Relaxed point defects in SbB3O6 (C2)

Each is one defect in a periodic cell, named by the atoms that it adds and removes. Nearby atoms may have rearranged, and its site needn't be the most stable one. Unless it was free, the lattice is the bulk crystal's, which may come from another functional.

One interstitial Sb atom (B24O48Sb9, charge +5), loosely relaxed in r2SCAN:
81
Lattice="-5.4426 -5.0161 -6.1398 -5.4426 5.0161 -6.1398 8.8008 -5.0161 -6.2543" pbc="T T T"
B 0.813 -3.857 -15.252
O -0.293 -4.707 -15.017
O -4.057 -2.228 -14.995
O -2.483 -5.421 -14.28
O -6.278 -2.767 -14.229
O 1.119 -2.84 -14.207
B -5.114 -2.004 -14.231
B -1.316 -4.64 -14.135
O -5.1 -0.923 -13.288
O 2.092 -1.101 -13.099
O 2.114 -6.503 -13.035
O -1.301 -3.908 -12.983
Sb -3.762 -4.955 -12.517
Sb -0.261 -7.463 -12.361
Sb -0.032 -2.516 -12.377
Sb 3.248 -9.8 -12.274
Sb 3.285 -5.083 -12.328
O 1.228 -3.914 -11.667
O -6.051 -3.434 -11.577
O -2.663 -1.604 -11.526
B 4.59 -1.964 -10.652
B 1.122 -4.755 -10.599
B 0.998 0.513 -10.454
B 4.589 -7.242 -10.378
O 2.233 -5.595 -10.445
B -2.468 -2.332 -10.403
O 2.14 -0.322 -10.427
O -1.231 -2.922 -10.319
O -4.881 -0.579 -10.287
B -5.946 0.289 -10.261
O 0.046 -4.917 -9.815
O 3.682 -2.047 -9.701
O 3.642 -7.31 -9.471
O 0.03 0.47 -9.529
B -0.845 -3.923 -9.395
O -3.444 -2.615 -9.401
B 2.557 -1.259 -9.313
O -6.794 0.414 -9.25
B -1.126 1.279 -9.307
B 2.515 -6.453 -9.224
O 4.857 -4.579 -9.162
B -4.63 -1.476 -9.129
O -2.268 0.431 -9.056
O 1.466 -2.148 -8.988
O -2.067 -4.626 -8.883
O -5.739 -2.278 -8.863
B -3.317 -3.89 -8.438
O -4.346 -4.823 -8.273
O 6.369 -2.967 -8.22
O 2.898 -5.496 -8.091
B 4.034 -4.649 -8.121
O -0.333 -3.348 -8.056
B -3.129 0.3 -8.056
B -6.727 -2.195 -7.955
B 0.597 -2.229 -7.982
O -4.119 -0.684 -8.008
B -6.622 3.145 -7.97
Sb -1.312 -4.834 -6.994
O -2.829 -3.473 -6.965
O 4.095 -4.039 -6.875
O 0.443 -1.445 -6.898
O -3.115 1.004 -6.849
Sb -2.131 2.498 -6.191
Sb 2.139 -4.949 -6.13
Sb -2.091 -1.975 -5.659
O -4.189 3.773 -5.575
O 6.471 -3.739 -5.455
O 2.852 -1.275 -5.535
O -0.752 -3.966 -5.33
O -4.153 -1.483 -5.302
O 0.473 -0.185 -4.398
B -0.635 0.654 -4.401
O 3.971 -2.832 -4.301
B 2.872 -1.916 -4.331
O -3.064 2.22 -4.347
O -2.994 -2.965 -4.088
O -1.696 0.394 -3.605
O 2.007 -1.788 -3.31
B 0.838 -0.944 -3.143
B -2.763 1.223 -3.149
O -0.271 -1.825 -2.801

One interstitial Sb atom (B24O48Sb9, charge +3), loosely relaxed in r2SCAN:
81
Lattice="-5.4426 -5.0161 -6.1398 -5.4426 5.0161 -6.1398 8.8008 -5.0161 -6.2543" pbc="T T T"
Sb -1.483 -4.406 -17.166
O -0.606 -4.548 -15.235
O 0.953 -7.795 -14.333
O -2.492 -5.557 -14.154
O 1.026 -3 -14.248
O -6.071 -2.945 -14.229
B -4.935 -2.093 -14.191
B -1.43 -4.664 -14.107
O 2.042 -1.145 -13.3
O 2.084 -6.148 -13.139
O -1.308 -3.986 -12.967
O -4.942 -1.363 -13.039
Sb -7.225 -2.456 -12.415
Sb -0.244 -7.461 -12.18
Sb -0.265 -2.459 -12.232
O 1.088 -3.713 -11.555
O -2.548 -1.362 -11.608
B 4.713 -6.856 -10.472
B 1.084 -4.547 -10.475
B -2.555 -2.092 -10.456
B 4.658 -2.115 -10.487
B -6.102 0.439 -10.503
B 1.075 0.418 -10.46
O 2.222 -5.362 -10.427
O -1.418 -2.944 -10.414
O -4.956 -0.361 -10.406
O 2.267 -0.363 -10.278
O 3.734 -7.056 -9.564
O 0.088 -4.694 -9.583
O 3.693 -2.211 -9.558
O -7.1 0.354 -9.584
O -3.501 -2.13 -9.506
O 0.114 0.313 -9.546
B 2.559 -6.252 -9.27
B -1.035 -3.876 -9.28
B 6.039 -3.724 -9.311
B 2.565 -1.414 -9.189
B -4.606 -1.238 -9.234
B -1.014 1.142 -9.226
B -8.088 1.288 -9.192
O 1.454 -7.146 -9
O -2.164 -4.702 -8.96
O 1.419 -2.208 -8.985
O 5.047 -4.656 -8.925
O -5.779 -2.043 -8.936
O -2.138 0.326 -8.925
O -4.317 -5.379 -8.223
O 2.907 -5.375 -8.098
O -0.679 -2.96 -8.117
O -4.27 -0.347 -8.076
B -3.124 -4.598 -8.045
B 4.052 -4.574 -8.002
B 0.467 -2.146 -8.048
B -6.761 -1.841 -8.031
B -3.132 0.468 -8.03
B -6.706 2.9 -8.018
O -3.149 -3.85 -6.904
O 4.075 -3.835 -6.856
O 0.479 -1.413 -6.902
O -3.133 1.298 -6.947
Sb -1.808 -2.448 -6.32
Sb 1.702 -4.966 -6.176
Sb 1.701 -0.029 -6.18
Sb -5.426 0.188 -6.122
O -0.68 -3.838 -5.509
O 6.539 -3.849 -5.461
O 2.916 -1.411 -5.461
O -0.738 1.035 -5.539
O -4.133 -1.133 -5.367
O -4.091 3.873 -5.205
O 0.447 -0.538 -4.352
B -0.615 0.354 -4.401
B 2.928 -2.144 -4.315
O -3.07 2.022 -4.256
O 4.076 -2.956 -4.248
O -3.002 -2.779 -4.168
O 1.974 -2.205 -3.379
O -1.443 0.47 -3.275
B 0.828 -1.411 -3.177
O -0.3 -2.209 -2.811
Sb -0.572 0.598 -1.342

One interstitial Sb atom (B24O48Sb9, charge +4, atomic moments summing to 0.9 μB), loosely relaxed in r2SCAN:
81
Lattice="-5.4426 -5.0161 -6.1398 -5.4426 5.0161 -6.1398 8.8008 -5.0161 -6.2543" pbc="T T T"
B 0.796 -3.794 -15.271
O -0.309 -4.646 -15.006
O -2.465 -5.41 -14.226
O -6.215 -2.867 -14.217
O 1.121 -2.783 -14.221
B -5.095 -2.036 -14.24
B -1.311 -4.607 -14.101
O -5.093 -0.982 -13.284
O 2.132 -6.523 -13.063
O 2.107 -1.087 -13.055
O -1.288 -3.875 -12.948
Sb 3.299 -5.09 -12.393
Sb -3.757 -4.994 -12.439
Sb -0.043 -2.432 -12.396
Sb 3.286 -9.818 -12.2
O 1.241 -3.793 -11.672
O -2.707 -1.564 -11.607
O -6.001 -3.588 -11.537
B 1.107 -4.665 -10.632
B 4.606 -2.01 -10.587
O 2.204 -5.536 -10.495
B -2.494 -2.241 -10.46
B 4.578 -7.194 -10.413
O -4.939 -0.535 -10.371
O 2.179 -0.348 -10.379
B 1.018 0.459 -10.436
O -1.224 -2.756 -10.319
B -5.993 0.361 -10.321
O 0.018 -4.811 -9.864
O 3.723 -2.069 -9.601
O 3.614 -7.267 -9.519
O -3.511 -2.536 -9.497
O 0.04 0.389 -9.525
B -0.874 -3.813 -9.416
B 2.483 -6.411 -9.283
O -6.819 0.469 -9.287
B -1.094 1.224 -9.29
B -4.69 -1.449 -9.221
B 2.593 -1.274 -9.244
O 4.878 -4.663 -9.124
O -2.271 0.397 -9.074
O -2.119 -4.478 -8.998
O -5.809 -2.244 -8.954
O 1.357 -7.218 -8.946
O 1.499 -2.158 -8.928
B -3.329 -3.789 -8.486
O -4.317 -4.78 -8.255
O 6.373 -3.013 -8.203
O 2.847 -5.469 -8.133
B 4.014 -4.668 -8.113
O -0.361 -3.316 -8.062
O -4.192 -0.668 -8.086
B -3.103 0.199 -8.058
B -6.741 -2.208 -7.986
B 0.582 -2.226 -7.961
B -6.58 3.152 -7.92
O -2.869 -3.302 -7.066
Sb -1.435 -4.868 -7.024
O 4.072 -4.048 -6.88
O 0.416 -1.421 -6.888
O -2.957 0.712 -6.772
Sb 1.992 -4.946 -6.203
Sb 5.189 -2.504 -6.205
Sb -2.075 2.339 -6.176
Sb -2.078 -1.967 -5.696
O 2.835 -1.37 -5.508
O -4.203 3.772 -5.471
O -0.785 -3.89 -5.373
O 6.48 -3.805 -5.443
O -4.167 -1.441 -5.332
O 4.023 -2.862 -4.27
B 2.924 -1.955 -4.277
O 0.506 -0.297 -4.336
B -0.605 0.54 -4.344
O -3.092 2.108 -4.316
O -3.016 -2.925 -4.102
O -1.671 0.317 -3.543
O 2.121 -1.776 -3.211
B 0.921 -0.965 -3.055
B -2.76 1.157 -3.129
O -0.147 -1.872 -2.667

One interstitial Sb atom (B24O48Sb9, charge +2, atomic moments summing to 0.7 μB), loosely relaxed in r2SCAN:
81
Lattice="-5.4426 -5.0161 -6.1398 -5.4426 5.0161 -6.1398 8.8008 -5.0161 -6.2543" pbc="T T T"
Sb -1.508 -4.43 -17.267
O -0.476 -4.615 -15.116
O 0.889 -7.761 -14.436
O -2.494 -5.501 -14.176
O 1.099 -3.048 -14.172
O -6.098 -2.93 -14.249
B -4.954 -2.095 -14.179
B -1.381 -4.654 -14.091
O 2.068 -1.188 -13.254
O 2.123 -6.276 -13.151
O -4.959 -1.359 -13.029
O -1.323 -3.953 -12.942
Sb -7.272 -2.468 -12.41
Sb -0.233 -7.439 -12.256
Sb -3.742 -4.99 -12.321
Sb -0.218 -2.465 -12.234
O -2.53 -1.358 -11.612
O 1.094 -3.754 -11.541
B -2.538 -2.095 -10.464
B 4.619 -2.124 -10.515
B 1.063 0.427 -10.495
B -6.07 0.454 -10.489
B 4.727 -6.917 -10.405
O 2.211 -5.412 -10.42
B 1.092 -4.566 -10.447
O -1.392 -2.929 -10.394
O -4.917 -0.342 -10.413
O 2.235 -0.366 -10.326
O 3.671 -2.188 -9.563
O 0.095 0.342 -9.587
O -7.042 0.357 -9.561
O 3.756 -7.055 -9.478
O 0.115 -4.66 -9.528
O -3.509 -2.156 -9.539
B 6.016 -3.766 -9.38
B -4.612 -1.263 -9.263
B -1.03 1.175 -9.262
B 2.563 -6.277 -9.243
B -1.02 -3.841 -9.242
B 2.559 -1.365 -9.197
B -8.065 1.248 -9.125
O 1.456 -7.168 -8.968
O 1.412 -2.16 -8.963
O -5.806 -2.04 -9.027
O -2.165 0.355 -8.977
O -2.146 -4.672 -8.919
O 4.989 -4.655 -8.949
O -4.283 -5.385 -8.178
O 2.869 -5.356 -8.092
O -0.688 -2.91 -8.09
B -6.774 -1.904 -8.097
O -4.259 -0.4 -8.085
B -3.14 0.446 -8.056
B -3.112 -4.589 -8.008
B 4.02 -4.559 -8.018
B 0.456 -2.096 -8.029
B -6.666 2.887 -7.99
O -3.141 1.256 -6.96
O -3.144 -3.836 -6.861
O 4.058 -3.817 -6.873
O 0.471 -1.349 -6.893
Sb -1.819 -2.42 -6.255
Sb 1.697 -4.979 -6.187
Sb -5.422 0.086 -6.121
O -0.718 1.066 -5.561
O -0.665 -3.817 -5.493
O 6.536 -3.834 -5.501
O 2.922 -1.35 -5.474
O -4.165 -1.253 -5.349
O -4.111 3.834 -5.25
B -0.666 0.363 -4.414
O 4.082 -2.912 -4.273
B 2.938 -2.097 -4.338
O 0.448 -0.484 -4.329
O -3.144 1.974 -4.332
O -2.937 -2.744 -4.067
O 1.982 -2.163 -3.404
O -1.575 0.4 -3.392
B 0.836 -1.366 -3.17
O -0.279 -2.187 -2.806
Sb -0.545 0.581 -1.235

O in place of one B atom (B23O49Sb8, charge +1), loosely relaxed in r2SCAN:
80
Lattice="-5.4426 -5.0161 -6.1398 -5.4426 5.0161 -6.1398 8.8008 -5.0161 -6.2543" pbc="T T T"
B 0.608 -3.801 -15.375
O -0.467 -4.667 -15.06
O 0.989 -7.881 -14.282
O 0.936 -2.834 -14.316
O -2.58 -5.409 -14.241
B -1.455 -4.583 -14.153
O -6.122 -2.896 -14.243
B -4.994 -2.08 -14.181
O 2.094 -6.22 -13.135
O 2.141 -1.319 -13.082
O -1.459 -3.78 -13.046
O -4.925 -1.352 -13.03
Sb 3.299 -4.877 -12.388
Sb -0.238 -7.503 -12.34
Sb -3.789 -4.99 -12.299
Sb -7.32 -2.431 -12.272
Sb -0.225 -2.421 -12.325
O 1.049 -3.828 -11.697
O -2.522 -1.28 -11.598
O 2.203 -5.368 -10.463
B 1.049 -4.559 -10.54
B -2.528 -2.038 -10.463
B 4.632 -2.028 -10.529
B 1.049 0.434 -10.504
B -6.068 0.53 -10.476
O 4.709 -6.833 -10.391
O -1.397 -2.882 -10.43
O 2.201 -0.37 -10.441
O -4.935 -0.296 -10.374
O 3.463 -7.379 -9.774
O 0.092 -4.636 -9.612
O 3.689 -2.098 -9.579
O -7.066 0.459 -9.571
O -3.479 -2.081 -9.519
O 0.106 0.37 -9.55
B 2.483 -6.286 -9.321
B -1.054 -3.823 -9.316
B 2.549 -1.276 -9.29
B -4.611 -1.236 -9.221
B -1.031 1.199 -9.245
O 4.958 -4.585 -9.055
O 1.371 -7.119 -9.035
O -2.18 -4.654 -9.03
O 1.412 -2.133 -9.02
O -5.762 -2.049 -8.948
O -2.16 0.368 -8.905
O 2.95 -5.499 -8.173
O -4.25 -5.422 -8.089
B -3.11 -4.614 -8.057
B 4.03 -4.597 -8.097
O -0.673 -2.923 -8.133
B 0.469 -2.078 -8.081
B -6.708 -2.004 -7.999
O -4.263 -0.368 -8.026
B -3.117 0.462 -7.972
B -6.701 2.986 -7.988
O -3.034 -3.871 -6.916
O 4.015 -3.88 -6.935
O 0.437 -1.351 -6.926
O -3.112 1.218 -6.836
Sb -1.793 -2.441 -6.371
Sb 1.69 -4.939 -6.189
Sb -5.437 -4.93 -6.133
O 6.447 -3.855 -5.521
O -0.616 -3.754 -5.488
O -4.316 -1.528 -5.487
O 2.864 -1.39 -5.498
O -0.673 1.161 -5.464
O -4.204 3.724 -5.424
O -3.133 -3.007 -4.278
O 4.034 -2.943 -4.282
B 2.898 -2.117 -4.339
O 0.48 -0.424 -4.266
B -0.638 0.431 -4.309
O -3.023 2.169 -4.219
O 1.956 -2.165 -3.388
O -1.562 0.415 -3.339
B 0.834 -1.315 -3.092
B -2.693 1.258 -3.059
O -0.313 -2.13 -2.789

O in place of one B atom (B23O49Sb8, charge +3), relaxed in r2SCAN:
80
Lattice="-5.4426 -5.0161 -6.1398 -5.4426 5.0161 -6.1398 8.8008 -5.0161 -6.2543" pbc="T T T"
O -4.04 -2.401 -15.209
O -0.399 -4.749 -15.105
O 0.951 -2.847 -14.418
O 0.952 -7.863 -14.291
O -2.604 -5.36 -14.28
B -1.416 -4.593 -14.221
O -6.06 -2.985 -14.203
B -4.953 -2.204 -14.151
O 2.097 -6.202 -13.221
O 2.049 -1.223 -13.195
O -1.425 -3.787 -13.117
O -4.893 -1.423 -13.032
Sb -0.232 -2.279 -12.638
Sb -3.769 -4.984 -12.358
Sb -3.879 -0.05 -12.237
Sb -0.112 -7.234 -12.056
O 1.132 -3.446 -11.87
O -2.438 -1.049 -11.475
O 2.465 -4.906 -10.754
B 1.197 -4.241 -10.772
B 4.572 -7.211 -10.575
O -1.345 -2.816 -10.484
B 4.493 -2.13 -10.504
O 2.192 -0.339 -10.488
B -5.942 0.44 -10.497
B 1.021 0.45 -10.535
B -2.436 -1.994 -10.426
O -4.857 -0.453 -10.396
O 0.225 -4.553 -9.88
O -6.966 0.439 -9.677
O 3.616 -7.558 -9.581
O 0.018 0.33 -9.634
B -0.959 -3.841 -9.466
O -3.418 -2.161 -9.513
O 3.618 -2.086 -9.525
B 2.502 -1.228 -9.315
B -8.176 1.181 -9.272
B -4.581 -1.412 -9.221
B -1.029 1.224 -9.226
O 2.628 -6.642 -9.078
O -2.053 -4.711 -9.115
B 5.947 -3.862 -9.142
O 1.358 -2.051 -9.112
O -5.747 -2.178 -8.988
O -2.231 0.465 -8.843
O 4.725 -4.518 -8.688
O -0.593 -2.996 -8.178
O -4.147 -5.461 -8.126
B -2.965 -4.715 -8.111
B -6.734 -2.061 -8.066
B 0.518 -2.12 -8.107
O -4.297 -0.481 -8.055
B -6.71 2.989 -8.051
B -3.24 0.452 -7.992
O 2.434 -4.616 -7.762
B 3.796 -4.105 -7.786
O -2.808 -4.051 -6.908
O 0.56 -1.5 -6.882
O -3.496 1.173 -6.807
O 3.954 -3.324 -6.704
Sb -1.656 -2.564 -6.409
Sb -5.447 -4.992 -6.154
Sb -5.358 -0.049 -6.195
Sb -2.12 2.455 -5.931
O -0.224 -3.895 -5.582
O 6.482 -3.763 -5.498
O -4.311 3.539 -5.458
O -4.205 -1.31 -5.354
O 3.014 -1.153 -5.403
O -0.991 0.947 -5.446
O -3.155 -3.029 -4.295
B 2.958 -1.978 -4.31
O 4.101 -2.791 -4.186
O 0.354 -0.44 -4.228
B -0.848 0.278 -4.247
O -3.218 1.99 -4.18
O 1.921 -2.181 -3.5
O -1.786 0.25 -3.259
B 0.831 -1.324 -3.116
O -0.245 -2.203 -2.745

O in place of one B atom (B23O49Sb8, charge -1), loosely relaxed in r2SCAN:
80
Lattice="-5.4426 -5.0161 -6.1398 -5.4426 5.0161 -6.1398 8.8008 -5.0161 -6.2543" pbc="T T T"
O -0.387 -4.76 -15.09
O 0.979 -7.887 -14.319
O -2.549 -5.4 -14.276
O -6.163 -2.859 -14.255
O 1.042 -2.943 -14.264
B -1.383 -4.608 -14.218
B -5.047 -2.008 -14.207
O 2.057 -6.25 -13.151
O -1.405 -3.794 -13.117
O 2.166 -1.313 -13.117
O -5.007 -1.301 -13.041
Sb -0.168 -2.412 -12.456
Sb -0.208 -7.448 -12.38
Sb -3.762 -4.936 -12.389
Sb 3.325 -4.936 -12.422
Sb -7.331 -2.436 -12.31
O 1.041 -3.763 -11.677
O -2.573 -1.344 -11.635
O 3.516 -7.382 -10.977
B 4.594 -2.032 -10.558
O 2.188 -5.3 -10.461
B 1.044 -4.496 -10.527
O -1.362 -2.895 -10.456
B -2.496 -2.094 -10.493
O 2.185 -0.338 -10.454
B 1.042 0.463 -10.526
O -4.88 -0.49 -10.371
B -6.02 0.334 -10.386
O 3.611 -7.044 -9.606
O 0.104 -4.603 -9.59
O 3.636 -2.11 -9.627
O 0.108 0.438 -9.56
O -3.412 -2.18 -9.511
O -6.87 0.264 -9.352
B 2.46 -6.198 -9.299
B -1.016 -3.754 -9.252
B 2.512 -1.263 -9.307
B -1.043 1.25 -9.278
B -4.535 -1.365 -9.192
B -8.058 1.11 -9.209
O 1.307 -7.027 -9.047
O -2.149 -4.613 -8.952
O 4.927 -4.581 -9.036
O 1.378 -2.081 -9.01
O -2.174 0.407 -8.99
O -5.668 -2.193 -8.857
O -4.238 -5.393 -8.094
O 2.859 -5.386 -8.128
B 3.984 -4.54 -8.089
O -0.678 -2.878 -8.132
B 0.417 -2.05 -8.055
B -3.093 -4.562 -8.005
B -6.69 -2.045 -7.996
O -4.2 -0.439 -8.047
B -3.08 0.403 -8.004
B -6.663 2.944 -7.997
O 3.995 -3.787 -6.949
O 0.469 -1.293 -6.91
O -3.114 -3.879 -6.826
O -3.048 1.127 -6.843
Sb -5.398 -4.903 -6.192
Sb 1.63 -4.951 -6.125
Sb -2.035 -2.543 -5.799
O 6.418 -3.847 -5.555
O -4.389 -1.482 -5.465
O 2.914 -1.281 -5.498
O -0.636 -3.968 -5.405
O -0.626 1.271 -5.434
O -4.218 3.727 -5.449
B 2.925 -2.034 -4.361
O 4.052 -2.873 -4.302
O 0.499 -0.347 -4.266
B -0.63 0.483 -4.317
O -2.905 -3.15 -4.2
O -3.068 2.158 -4.245
O 1.974 -2.099 -3.422
O -1.601 0.406 -3.392
B 0.842 -1.257 -3.118
B -2.732 1.243 -3.084
O -0.288 -2.098 -2.826

O in place of one B atom (B23O49Sb8, charge -3), loosely relaxed in r2SCAN:
80
Lattice="-5.4426 -5.0161 -6.1398 -5.4426 5.0161 -6.1398 8.8008 -5.0161 -6.2543" pbc="T T T"
O -0.523 -4.582 -15.248
O 1.026 -7.854 -14.266
O -2.566 -5.375 -14.273
B -1.412 -4.552 -14.256
O 1.008 -2.891 -14.335
O -6.186 -2.75 -14.166
B -5.112 -1.847 -14.107
O 2.204 -6.315 -13.059
O -1.332 -3.862 -13.08
O 2.159 -1.299 -13.148
O -5.101 -1.094 -12.971
Sb -0.126 -2.384 -12.515
Sb -3.77 -4.978 -12.377
Sb -0.082 -7.408 -12.31
Sb -7.378 -2.434 -12.197
O 1.153 -3.587 -11.671
O -2.601 -1.167 -11.632
O 3.095 -7.548 -10.733
B 1.073 -4.4 -10.575
O -1.382 -2.757 -10.515
B 4.573 -2.146 -10.512
B -2.521 -1.956 -10.525
B 1.057 0.45 -10.487
O -4.912 -0.368 -10.384
O 2.159 -0.406 -10.438
B -6.043 0.478 -10.405
O 2.178 -5.169 -10.333
O -0.012 -4.58 -9.788
O -3.436 -2.074 -9.553
O 3.509 -6.937 -9.455
O 3.66 -2.116 -9.542
O -7.024 0.319 -9.505
B -1.069 -3.71 -9.395
O 0.203 0.56 -9.447
B 2.514 -1.28 -9.282
B -8.141 1.246 -9.344
B 2.399 -6.049 -9.184
B 6.106 -3.798 -9.231
B -4.541 -1.235 -9.2
B -0.997 1.334 -9.187
O -2.261 -4.517 -9.138
O 1.403 -2.125 -8.985
O 1.235 -6.862 -8.931
O 5 -4.618 -8.853
O -5.715 -2.061 -8.946
O -2.102 0.468 -8.916
O -0.681 -2.908 -8.212
O -4.189 -5.453 -8.08
B 0.409 -2.086 -8.07
O -4.219 -0.298 -8.127
O 2.829 -5.221 -8.031
B -2.954 -4.755 -8.012
B 3.983 -4.438 -7.988
B -6.622 -2.013 -7.965
B -3.126 0.52 -8.014
B -6.655 2.935 -8.011
O 3.99 -3.573 -6.934
O 0.463 -1.322 -6.931
O -3.144 1.311 -6.897
O -2.563 -4.49 -6.745
O -4.161 -2.574 -6.667
Sb -5.33 -4.969 -6.146
Sb 1.562 -4.763 -6.052
Sb -2.164 -2.616 -6.071
Sb -4.935 -1.08 -5.682
O 6.351 -3.985 -5.577
O 2.936 -1.288 -5.506
O -0.725 1.117 -5.454
O -4.253 3.546 -5.438
O -0.504 -3.715 -5.326
B 2.967 -2.025 -4.359
O -2.927 -2.925 -4.291
O 0.497 -0.398 -4.251
B -0.647 0.41 -4.293
O 4.119 -2.81 -4.244
O -3.089 2.056 -4.165
O 1.998 -2.122 -3.44
O -1.546 0.402 -3.291
B 0.86 -1.303 -3.108
O -0.245 -2.151 -2.796

O in place of one B atom (B23O49Sb8, charge -5), loosely relaxed in r2SCAN:
80
Lattice="-5.4426 -5.0161 -6.1398 -5.4426 5.0161 -6.1398 8.8008 -5.0161 -6.2543" pbc="T T T"
O -0.409 -4.541 -15.182
O 0.939 -7.893 -14.377
O -2.551 -5.147 -14.345
B -1.377 -4.394 -14.279
O 1.086 -2.85 -14.265
B -4.842 -2.513 -13.971
O 2.187 -6.421 -13.125
O -1.337 -3.627 -13.146
O 2.221 -1.318 -13.019
O -5.019 -1.541 -12.881
Sb -3.933 -4.301 -12.673
Sb -0.051 -2.311 -12.43
O 1.115 -3.68 -11.652
O -2.54 -1.169 -11.633
O 3.136 -7.669 -10.835
B 0.943 0.407 -10.575
B 1.073 -4.45 -10.518
B -2.505 -1.968 -10.525
B 4.604 -1.977 -10.506
O 2.13 -0.341 -10.486
O 2.099 -5.345 -10.384
O -1.32 -2.698 -10.445
O -4.937 -0.404 -10.436
B -5.957 0.567 -10.366
O 0.112 -4.433 -9.581
O -3.487 -2.126 -9.625
O 0.056 0.344 -9.56
O 3.459 -7.105 -9.519
O 3.682 -1.972 -9.529
O -6.937 0.388 -9.465
B 5.994 -3.773 -9.342
B -0.989 -3.578 -9.261
B -4.612 -1.314 -9.27
B 2.538 -1.132 -9.265
B -8.054 1.301 -9.282
B 2.305 -6.257 -9.248
B -1.095 1.148 -9.229
O 1.136 -7.009 -9.003
O 4.852 -4.602 -8.998
O -2.152 -4.406 -9.009
O -5.771 -2.149 -9.015
O -2.241 0.323 -8.998
O 1.464 -1.981 -8.882
O -5.545 2.871 -8.753
O -4.32 -0.395 -8.154
O 2.792 -5.431 -8.084
B 3.893 -4.55 -8.07
O -0.652 -2.685 -8.136
O -0.809 2.013 -8.058
B -6.707 -2.105 -8.035
B 0.408 -1.787 -8.041
B -3.199 0.386 -8.04
O -4.042 -5.395 -7.935
B -2.814 -4.685 -7.876
B -6.559 2.94 -7.894
O 0.354 -0.854 -7.065
O 3.85 -3.737 -6.981
O -3.129 1.13 -6.896
O -4.051 -2.613 -6.671
O -2.326 -4.423 -6.634
Sb -1.859 2.505 -6.261
Sb 1.496 -4.99 -6.234
Sb -5.385 -4.814 -6.111
Sb 4.998 -2.401 -6.104
Sb -2.049 -2.524 -5.974
Sb -4.985 -1.134 -5.782
O 6.204 -3.981 -5.615
O 3.021 -1.536 -5.625
O -0.602 1.163 -5.418
O -4.189 3.853 -5.338
O -0.372 -3.509 -5.173
B 2.941 -2.078 -4.414
O -3.161 2.112 -4.253
O 4.053 -2.976 -4.249
O -2.864 -2.856 -4.213
B -0.639 0.417 -4.237
O 0.469 -0.327 -4.031
O 2.079 -2.004 -3.39
O -1.711 0.364 -3.414
B 0.938 -1.208 -3.003

O in place of one B atom (B23O49Sb8, charge +2, atomic moments summing to 0.7 μB), loosely relaxed in r2SCAN:
80
Lattice="-5.4426 -5.0161 -6.1398 -5.4426 5.0161 -6.1398 8.8008 -5.0161 -6.2543" pbc="T T T"
O -0.453 -4.708 -15.125
O -3.996 -2.543 -15.133
O 0.932 -2.848 -14.378
O 0.979 -7.854 -14.272
O -2.59 -5.413 -14.266
B -1.442 -4.606 -14.211
O -6.065 -2.963 -14.212
B -4.98 -2.154 -14.133
O 2.106 -6.212 -13.169
O 2.065 -1.251 -13.172
O -1.453 -3.789 -13.112
O -4.899 -1.282 -13.124
Sb -0.284 -2.289 -12.563
Sb -3.782 -4.993 -12.32
Sb -0.114 -7.3 -12.161
O 1.058 -3.452 -11.776
O -2.503 -1.192 -11.562
O 2.355 -4.952 -10.71
B 1.124 -4.277 -10.692
B 4.575 -7.179 -10.607
O -1.383 -2.842 -10.461
B 4.55 -2.125 -10.517
O 2.184 -0.395 -10.47
B 1.036 0.411 -10.525
B -6.036 0.472 -10.482
B -2.491 -2.017 -10.449
O -4.921 -0.385 -10.408
O 0.154 -4.585 -9.799
O 3.572 -7.587 -9.633
O 3.645 -2.129 -9.554
O 0.048 0.311 -9.61
O -7.013 0.416 -9.578
O -3.455 -2.107 -9.515
B -1.01 -3.831 -9.405
O 2.527 -6.709 -9.29
B 2.518 -1.286 -9.299
B 6.048 -3.827 -9.187
B -4.601 -1.301 -9.239
B -8.181 1.191 -9.236
B -1.025 1.194 -9.245
O -2.124 -4.684 -9.072
O -5.748 -2.105 -8.965
O 1.386 -2.124 -9.046
O -2.193 0.42 -8.897
O 4.882 -4.578 -8.791
O -4.199 -5.463 -8.098
B -3.045 -4.661 -8.085
O -0.64 -2.978 -8.148
B 0.488 -2.127 -8.078
O -4.28 -0.391 -8.065
B -6.712 -2.018 -8.031
B -3.169 0.472 -7.993
B -6.721 2.978 -8.037
O 2.68 -4.93 -7.881
B 3.913 -4.261 -7.899
O -2.96 -3.944 -6.919
O 0.512 -1.464 -6.876
O 3.983 -3.433 -6.819
O -3.258 1.204 -6.823
Sb -1.754 -2.494 -6.363
Sb -5.428 -5.011 -6.163
Sb -5.427 0.07 -6.183
Sb 1.669 -4.949 -6.149
Sb -2.008 2.53 -5.969
O -0.504 -3.813 -5.513
O 6.49 -3.793 -5.487
O -4.269 3.558 -5.463
O -4.295 -1.278 -5.351
O 2.974 -1.241 -5.419
O -0.804 1.078 -5.421
O -3.141 -2.971 -4.272
B 2.952 -2.038 -4.306
B -0.72 0.361 -4.256
O 4.101 -2.847 -4.218
O 0.436 -0.44 -4.244
O -3.122 2.043 -4.19
O 1.946 -2.188 -3.44
O -1.64 0.336 -3.268
B 0.836 -1.34 -3.103
O -0.279 -2.183 -2.772
